Relaxed structures from a DFT study of Ti on Hf's site in a stack of amorphous HfO2 between TiN(001) electrodes with 5.2 more O per nm²

They can include metastable forms and reference structures, such as a clean host or a free molecule. Learned potentials proposed many of the starting structures, and made any amorphous part.

A periodic cell (Hf52N65O118Ti66), relaxed in r2SCAN:
301
Lattice="10.79 0 0 0 10.79 0 0.7237 -0.3621 28.615" pbc="T T T"
Ti 10.077 3.122 0.048
N 2.092 10.204 0.019
Ti 4.337 10.664 0.03
N 3.89 1.902 0.127
N 9.677 5.202 0.086
N 2.998 6.06 0.11
N 7.2 6.871 0.123
Ti 2.476 8.152 0.059
N 8.849 9.36 0.115
N 6.341 0.246 0.204
N 10.459 1.079 0.221
N 7.983 2.717 0.224
N 1.356 3.534 0.194
N 5.539 4.397 0.182
N 0.514 7.704 0.155
N 4.761 8.566 0.166
Ti 6.385 0.259 2.236
N 8.417 0.644 2.218
Ti 10.451 1.026 2.235
N 1.775 1.475 2.18
Ti 3.897 1.901 2.225
N 5.936 2.305 2.217
Ti 7.974 2.705 2.235
N 10.073 3.136 2.2
N 3.446 3.969 2.174
Ti 5.533 4.367 2.229
N 7.601 4.798 2.195
Ti 9.662 5.227 2.247
N 0.945 5.626 2.192
Ti 3.014 6.04 2.222
N 5.108 6.467 2.186
Ti 7.208 6.878 2.237
N 9.246 7.288 2.181
Ti 0.483 7.732 2.218
N 2.599 8.133 2.16
Ti 4.717 8.549 2.201
N 6.778 8.955 2.196
Ti 8.863 9.372 2.218
N 0.105 9.783 2.23
Ti 2.125 10.207 2.207
N 4.263 10.613 2.173
Ti 1.375 3.531 2.251
Ti 1.775 1.469 4.31
N 3.856 1.888 4.339
Ti 10.077 3.128 4.321
Ti 3.446 3.952 4.308
N 5.517 4.371 4.332
Ti 7.599 4.785 4.34
N 9.666 5.213 4.333
Ti 0.947 5.623 4.326
N 3.025 6.038 4.309
Ti 5.097 6.455 4.337
N 7.181 6.871 4.316
Ti 9.253 7.296 4.34
N 0.531 7.709 4.322
Ti 2.613 8.131 4.314
N 4.684 8.539 4.311
N 8.836 9.368 4.338
N 2.19 10.198 4.318
Ti 4.262 10.616 4.295
N 6.347 0.234 4.354
Ti 8.423 0.652 4.37
N 10.492 1.06 4.358
Ti 5.937 2.293 4.362
N 8.004 2.716 4.356
N 1.367 3.549 4.351
Ti 6.76 8.959 4.353
Ti 0.11 9.792 4.356
Ti 5.52 4.317 6.428
Ti 9.681 5.198 6.434
Ti 3.004 5.996 6.402
N 5.099 6.441 6.438
Ti 7.197 6.866 6.407
Ti 0.527 7.724 6.426
Ti 4.681 8.572 6.415
Ti 2.21 10.23 6.44
N 4.269 10.609 6.442
Ti 6.322 0.245 6.473
N 8.423 0.648 6.507
Ti 10.511 1.074 6.481
N 1.781 1.478 6.476
Ti 3.839 1.877 6.475
N 5.932 2.287 6.5
Ti 8.03 2.701 6.47
N 10.089 3.136 6.474
Ti 1.372 3.521 6.451
N 3.442 3.947 6.467
N 7.599 4.785 6.479
N 0.948 5.62 6.476
N 9.252 7.297 6.471
N 2.611 8.122 6.461
N 6.751 8.951 6.508
Ti 8.822 9.39 6.457
N 10.913 9.789 6.484
N 3.002 6.002 8.445
N 7.167 6.859 8.443
N 10.537 1.08 8.532
N 3.822 1.879 8.517
N 8.007 2.72 8.527
N 5.556 4.325 8.513
N 9.66 5.243 8.507
Ti 5.103 6.384 8.5
N 0.552 7.725 8.47
N 4.673 8.525 8.498
N 8.811 9.371 8.55
N 2.221 10.203 8.508
N 6.337 0.215 8.582
N 1.388 3.545 8.568
Ti 2.653 8.13 8.601
Ti 7.63 4.81 8.691
Ti 0.979 5.655 8.679
Ti 9.222 7.333 8.705
Ti 6.677 8.914 8.67
Ti 8.45 0.643 8.841
Ti 5.957 2.282 8.813
Ti 10.952 9.765 8.774
Ti 1.752 1.466 8.926
Ti 10.088 3.162 8.904
Ti 3.406 3.929 8.874
Ti 4.243 10.672 9.013
O 5.011 6.065 10.343
O 0.802 5.857 10.535
O 9.157 7.348 10.526
O 2.881 7.986 10.491
O 0.301 9.787 10.529
O 8.68 0.773 10.582
O 5.723 2.401 10.6
O 9.994 3.481 10.595
O 7.634 4.897 10.59
O 6.391 8.518 10.629
O 4.17 0.156 10.726
O 3.657 3.762 10.655
O 1.804 1.37 10.778
Hf 5.762 4.377 11.303
Hf 9.648 5.365 11.512
Hf 4.689 7.7 11.482
Ti 1.514 7.259 11.725
Hf 8.041 8.555 11.894
Hf 3.703 1.92 11.966
Hf 0.873 0 12.175
O 7.205 10.45 12.341
Hf 8.415 1.293 12.502
O 7.306 2.886 12.578
O 5.551 6.163 12.696
O 2.939 6.589 12.672
O 10.897 6.717 12.693
O 1.671 8.938 12.685
O 8.373 6.597 12.809
O 9.674 9.252 12.835
O 10.444 1.416 13.007
O 4.857 3.666 13.017
O 2.428 3.311 13.109
O 10.089 4.309 13.111
O 4.538 8.877 13.088
O 2.526 0.672 13.173
O 4.942 1.171 13.581
O 7.089 8.354 13.743
Hf 3.384 5.041 13.948
Hf 6.093 10.129 14.043
Hf 0.602 3.223 14.059
Hf 9.722 7.627 14.143
Hf 2.857 8.672 14.348
Hf 6.287 2.807 14.411
Hf 6.693 6.349 14.386
O 7.502 1.057 14.481
O 7.414 4.501 14.668
O 1.607 4.9 14.953
O 0.781 7.833 15.006
Hf 3.298 0.993 15.196
O 4.938 5.204 15.227
O 4.375 9.933 15.259
O 1.865 10.119 15.336
O 3.199 6.955 15.382
O 8.599 6.512 15.53
O 1.678 2.112 15.586
O 9.234 8.949 15.586
O 10.118 3.284 15.748
O 10.096 0.648 15.896
O 4.753 2.423 15.864
O 6.809 9.948 16.036
O 6.204 7.316 16.157
Hf 8.714 4.539 16.334
O 7.363 2.735 16.412
Hf 10.993 9.553 16.381
Hf 8.195 0.736 16.546
Hf 1.351 6.435 16.491
Hf 4.566 6.403 17.042
Hf 11.139 2.021 17.141
O 10.508 5.445 17.149
Hf 7.866 8.242 17.075
O 3.526 0.475 17.211
Hf 5.056 9.855 17.319
O 3.966 8.266 17.547
O 0.535 7.947 17.563
Hf 5.67 2.776 17.683
O 2.728 5.829 17.845
O 8.956 9.92 17.815
O 0.765 0.084 17.893
O 6.457 0.818 17.92
O 5.756 4.782 17.857
O 9.335 1.72 18.131
O 8.409 4.352 18.312
O 8.199 6.72 18.309
O 6.459 8.853 18.491
O 1.728 2.253 18.615
Hf 2.627 0.444 19.049
Hf 9.983 5.929 19.063
O 4.526 2.061 19.232
O 4.917 6.537 19.343
O 10.685 3.968 19.432
O 4.536 10.248 19.439
Hf 10.063 10.517 19.463
O 6.811 2.89 19.642
Hf 6.88 5.51 19.583
Hf 8.883 2.899 19.85
O 9.675 8.396 19.909
Hf 6.278 0.7 19.991
Hf 2.927 6.137 19.994
O 0.93 6.56 20.009
O 1.306 9.921 20.006
O 2.955 4.138 20.121
Hf 5.256 8.386 20.296
O 8.306 0.719 20.351
O 10.587 1.546 20.488
Hf 1.28 2.994 20.602
O 8.69 5.112 20.607
O 7.142 7.318 20.601
O 3.072 8.037 20.785
O 2.655 1.365 20.86
Hf 4.466 3.077 21.012
Hf 0.778 8.332 21.094
O 5.666 4.696 21.32
O 6.438 9.8 21.263
Hf 8.495 8.47 21.646
O 10.14 9.93 21.6
O 5.524 1.474 21.747
O 8.908 2.928 21.965
O 0.594 4.328 22.034
O 2.994 5.926 22.129
O 9.908 7.161 22.153
O 5.231 7.443 22.174
Hf 9.569 1.004 22.37
O 3.892 10.01 22.413
O 3.027 3.02 22.538
Hf 9.449 5.007 22.65
Hf 2.728 0.83 22.863
O 0.7 1.417 23.002
O 1.413 8.386 23.033
O 8.131 10.347 22.977
Hf 3.476 7.867 23.078
Hf 5.82 -0.121 23.159
Hf 5.888 5.628 23.166
O 7.747 6.03 23.176
Hf 2.023 4.742 23.459
O 4.233 1.178 24.202
O 10.901 5.745 24.187
O 6.438 3.814 24.26
O 6.809 1.185 24.403
O 9.302 3.904 24.41
O 3.95 4.513 24.4
O 9.443 1.199 24.538
O 6.556 9.236 24.463
O 1.873 -0.029 24.567
O 2.42 6.613 24.611
O 4.972 6.808 24.575
O 9.637 8.831 24.593
O 4.012 9.08 24.692
O 1.227 3.361 24.842
Hf 11.216 7.719 24.754
Hf 4.902 2.835 25.102
Hf 8.308 10.179 25.127
Hf 11.411 1.47 25.213
Hf 7.94 2.647 25.257
Hf 10.509 4.619 25.952
Hf 5.577 8.275 25.954
Hf 3.677 5.774 26.069
Hf 2.945 9.933 26.111
O 1.222 8.832 26.354
O 6.25 2.545 26.578
O 10.179 6.667 26.568
O 10.225 -0.21 26.734
O 8.073 0.981 26.741
O 2.258 1.051 26.745
O 8.495 4.218 26.734
O 7.506 8.803 26.723
O 10.638 2.674 26.796
O 4.038 3.774 26.758
O 1.699 5.241 26.755
O 5.687 6.247 26.797
O 3.59 7.796 26.819
O 4.94 10.146 26.791
Ti 11.346 9.548 28.043
Ti 9.126 0.383 28.221
Ti 6.727 1.901 28.241
Ti 10.009 6.871 28.377
Ti 8.29 4.426 28.525
Ti 7.536 8.604 28.545
Ti 2.451 1.142 28.586
Ti 4.184 3.569 28.602
Ti 1.68 5.227 28.592
Ti 5.885 6.108 28.59

A periodic cell (Hf52N65O118Ti66), relaxed in r2SCAN:
301
Lattice="10.79 0 0 0 10.79 0 0.7237 -0.3621 28.615" pbc="T T T"
N 2.095 10.211 0.029
Ti 4.335 10.669 0.029
N 3.889 1.91 0.13
Ti 10.079 3.129 0.051
N 9.674 5.209 0.089
N 2.998 6.069 0.113
N 7.201 6.879 0.127
Ti 2.483 8.159 0.062
N 8.851 9.37 0.118
N 6.34 0.256 0.206
N 10.461 1.088 0.23
N 7.982 2.723 0.229
N 1.356 3.541 0.199
N 5.539 4.401 0.182
N 0.513 7.71 0.164
N 4.757 8.573 0.17
Ti 6.384 0.27 2.237
N 8.417 0.653 2.224
Ti 10.45 1.033 2.244
N 1.775 1.484 2.189
Ti 3.898 1.91 2.23
N 5.935 2.315 2.222
Ti 7.972 2.716 2.238
N 10.072 3.146 2.205
N 3.446 3.978 2.178
Ti 5.532 4.375 2.231
N 7.601 4.808 2.2
N 0.944 5.636 2.194
Ti 3.012 6.051 2.225
N 5.108 6.476 2.189
Ti 7.21 6.886 2.238
N 9.246 7.299 2.191
Ti 0.483 7.743 2.222
N 2.598 8.143 2.166
Ti 4.715 8.559 2.207
N 6.779 8.965 2.194
Ti 8.862 9.381 2.222
N 0.105 9.793 2.247
Ti 2.125 10.216 2.213
N 4.261 10.623 2.177
Ti 1.375 3.541 2.256
Ti 9.662 5.238 2.251
Ti 1.776 1.483 4.322
N 3.857 1.901 4.341
Ti 10.074 3.139 4.326
Ti 3.447 3.967 4.311
N 5.518 4.384 4.336
Ti 7.596 4.797 4.345
N 9.665 5.224 4.337
Ti 0.944 5.635 4.324
N 3.025 6.049 4.314
Ti 5.101 6.467 4.339
N 7.179 6.885 4.32
N 0.53 7.718 4.332
Ti 2.614 8.14 4.318
N 4.685 8.55 4.319
Ti 6.755 8.97 4.341
N 8.832 9.379 4.343
N 2.191 10.209 4.321
Ti 4.264 10.626 4.3
N 6.345 0.245 4.36
Ti 8.418 0.662 4.376
N 10.49 1.074 4.361
Ti 5.937 2.307 4.364
N 8.003 2.728 4.361
N 1.365 3.561 4.354
Ti 9.25 7.307 4.355
Ti 10.898 9.802 4.383
Ti 1.372 3.546 6.448
Ti 5.522 4.335 6.434
Ti 9.681 5.202 6.441
Ti 3.005 6.013 6.406
N 5.1 6.457 6.444
Ti 7.194 6.89 6.411
Ti 0.53 7.726 6.437
Ti 4.685 8.584 6.416
Ti 2.223 10.241 6.44
N 4.27 10.623 6.448
Ti 6.319 0.25 6.487
N 8.418 0.661 6.513
Ti 10.504 1.097 6.47
N 1.781 1.495 6.488
Ti 3.848 1.895 6.475
N 5.933 2.302 6.503
Ti 8.021 2.71 6.476
N 10.086 3.148 6.479
N 3.444 3.963 6.469
N 7.597 4.801 6.482
N 0.948 5.635 6.471
N 9.252 7.312 6.489
N 2.611 8.133 6.465
N 6.745 8.964 6.499
Ti 8.798 9.404 6.461
N 10.912 9.801 6.509
N 3.007 6.015 8.444
N 10.533 1.085 8.542
N 3.829 1.905 8.512
N 8.006 2.733 8.536
N 5.561 4.346 8.52
N 9.652 5.247 8.499
Ti 5.108 6.413 8.519
N 7.179 6.88 8.459
N 0.553 7.746 8.507
N 4.651 8.537 8.519
N 2.216 10.221 8.508
N 6.331 0.231 8.593
N 1.386 3.567 8.566
Ti 2.66 8.128 8.608
N 8.8 9.385 8.553
Ti 7.635 4.827 8.695
Ti 0.975 5.641 8.716
Ti 9.207 7.359 8.673
Ti 10.954 9.806 8.662
Ti 5.959 2.3 8.829
Ti 6.658 8.918 8.789
Ti 8.447 0.646 8.854
Ti 1.753 1.5 8.866
Ti 10.079 3.168 8.916
Ti 3.42 3.953 8.869
Ti 4.231 -0.092 9.025
O 5.019 6.11 10.346
O 0.732 5.887 10.493
O 2.666 7.938 10.509
O 0.309 9.662 10.544
O 8.707 0.768 10.592
O 5.735 2.424 10.609
O 9.999 3.487 10.61
O 3.68 3.801 10.648
O 7.652 4.931 10.588
O 9.324 7.43 10.551
O 6.378 8.526 10.599
O 4.141 0.227 10.722
O 1.781 1.416 10.729
Ti 0.811 7.869 11.238
Hf 5.784 4.417 11.313
Hf 9.673 5.376 11.524
Hf 4.42 7.577 11.611
Hf 7.961 8.523 11.918
Hf 3.718 1.992 11.976
Hf 0.904 0.139 12.117
O 7.198 10.439 12.344
Hf 8.406 1.287 12.513
O 7.32 2.893 12.582
O 10.937 6.849 12.571
O 1.589 9.048 12.604
O 5.593 6.116 12.684
O 8.374 6.588 12.799
O 9.616 9.198 12.812
O 3.05 6.763 12.883
O 10.431 1.463 13
O 4.855 3.658 13.015
O 4.512 9.005 12.985
O 2.402 3.393 13.052
O 2.503 0.773 13.151
O 10.131 4.412 13.161
O 4.925 1.168 13.596
O 6.999 8.327 13.741
Hf 3.371 5.098 13.935
Hf 6.062 10.128 14.033
Hf 0.635 3.277 14.079
Hf 9.75 7.587 14.116
Hf 2.817 8.595 14.244
Hf 6.284 2.801 14.419
Hf 6.675 6.34 14.419
O 7.492 1.059 14.476
O 7.402 4.49 14.69
O 1.631 4.923 14.985
O 0.795 7.799 14.962
Hf 3.294 0.948 15.188
O 4.925 5.26 15.219
O 1.857 10.11 15.24
O 4.361 9.856 15.259
O 8.583 6.509 15.523
O 3.196 7.042 15.517
O 9.253 8.924 15.55
O 1.695 2.113 15.574
O 10.138 3.318 15.772
O 10.09 0.67 15.87
O 4.754 2.413 15.866
O 6.819 9.941 16.023
O 6.197 7.33 16.193
Hf 11.008 9.577 16.319
O 7.371 2.724 16.419
Hf 8.712 4.55 16.351
Hf 8.194 0.731 16.537
Hf 1.367 6.47 16.523
Hf 11.147 2.025 17.133
Hf 4.565 6.408 17.08
Hf 7.886 8.235 17.066
O 3.529 0.443 17.197
O 10.492 5.499 17.172
Hf 5.074 9.837 17.312
O 0.617 8.026 17.532
Hf 5.667 2.762 17.678
O 4.031 8.252 17.728
O 5.765 4.768 17.844
O 8.974 9.917 17.779
O 0.778 0.089 17.857
O 6.448 0.803 17.91
O 2.729 5.813 17.878
O 9.348 1.701 18.132
O 8.412 4.329 18.325
O 8.186 6.695 18.299
O 6.506 8.879 18.506
O 1.729 2.248 18.615
Hf 2.635 0.438 19.04
Hf 9.961 5.905 19.092
O 4.516 2.055 19.223
O 10.68 3.952 19.437
O 4.925 6.477 19.379
O 4.546 10.259 19.445
Hf 10.075 10.509 19.431
O 6.808 2.865 19.643
Hf 6.87 5.481 19.588
Hf 8.879 2.871 19.852
O 9.675 8.391 19.876
Hf 6.278 0.676 19.985
Hf 2.918 6.121 20.003
O 0.919 6.553 20.001
O 1.309 9.916 19.98
O 2.946 4.122 20.143
Hf 5.249 8.369 20.246
O 8.309 0.686 20.338
O 10.587 1.529 20.484
Hf 1.273 2.979 20.606
O 8.675 5.082 20.621
O 7.139 7.296 20.589
O 3.061 8.027 20.782
O 2.655 1.357 20.861
Hf 4.462 3.052 21.013
Hf 0.777 8.331 21.079
O 5.664 4.664 21.33
O 6.425 9.77 21.263
Hf 8.486 8.476 21.608
O 10.151 9.915 21.579
O 5.522 1.449 21.745
O 8.906 2.9 21.968
O 0.59 4.317 22.038
O 2.987 5.92 22.138
O 9.88 7.15 22.131
O 5.221 7.43 22.157
Hf 9.573 0.981 22.362
O 3.877 10.002 22.416
O 3.036 3.005 22.558
Hf 9.438 4.998 22.653
Hf 2.726 0.827 22.866
O 0.701 1.409 23.002
O 1.402 8.373 23.024
O 8.14 10.321 22.962
Hf 3.473 7.866 23.066
Hf 5.811 -0.146 23.151
Hf 5.872 5.624 23.158
O 7.734 5.997 23.19
Hf 2.014 4.738 23.462
O 4.235 1.162 24.212
O 10.892 5.745 24.186
O 6.419 3.786 24.253
O 6.825 1.143 24.401
O 9.296 3.893 24.414
O 3.939 4.517 24.407
O 9.442 1.189 24.534
O 6.562 9.213 24.454
O 1.867 -0.033 24.572
O 2.413 6.617 24.616
O 4.966 6.806 24.574
O 9.648 8.837 24.605
O 4.017 9.081 24.689
O 1.218 3.358 24.847
Hf 11.22 7.72 24.755
Hf 4.877 2.834 25.104
Hf 8.301 10.176 25.118
Hf 11.401 1.463 25.215
Hf 7.924 2.634 25.243
Hf 10.501 4.615 25.95
Hf 5.579 8.274 25.95
Hf 3.671 5.781 26.069
Hf 2.95 9.934 26.107
O 1.224 8.835 26.362
O 6.236 2.531 26.569
O 10.175 6.667 26.57
O 10.237 -0.195 26.74
O 8.077 0.988 26.743
O 2.262 1.053 26.749
O 8.488 4.212 26.735
O 7.504 8.811 26.726
O 10.64 2.675 26.804
O 4.032 3.781 26.765
O 1.693 5.245 26.758
O 5.686 6.252 26.799
O 3.589 7.803 26.821
O 4.942 10.148 26.793
Ti 11.349 9.558 28.044
Ti 9.128 0.393 28.221
Ti 6.725 1.906 28.235
Ti 10.007 6.877 28.373
Ti 8.289 4.431 28.522
Ti 2.453 1.15 28.586
Ti 4.184 3.577 28.606
Ti 1.678 5.237 28.595
Ti 5.883 6.117 28.592
Ti 7.533 8.614 28.55
